Relaxed crystal structures

BeWO4 (I41/amd), relaxed in HSE06:
{"group": "I4_1/amd", "origin": 2, "cell": {"a": 6.113, "c": 5.711}, "sites": [["W", "4a", 0, 0.75, 0.125], ["Be", "4b", 0, 0.25, 0.375], ["O", "16h", 0, 0.0647, 0.1823]]}

AlWO3 (R3c), relaxed in r2SCAN+U:
{"group": "R3c", "cell": {"a": 5.142, "c": 13.541}, "sites": [["Al", "6a", 0, 0, 0], ["W", "6a", 0, 0, 0.2918], ["O", "18b", 0.0579, 0.3439, 0.0644]]}
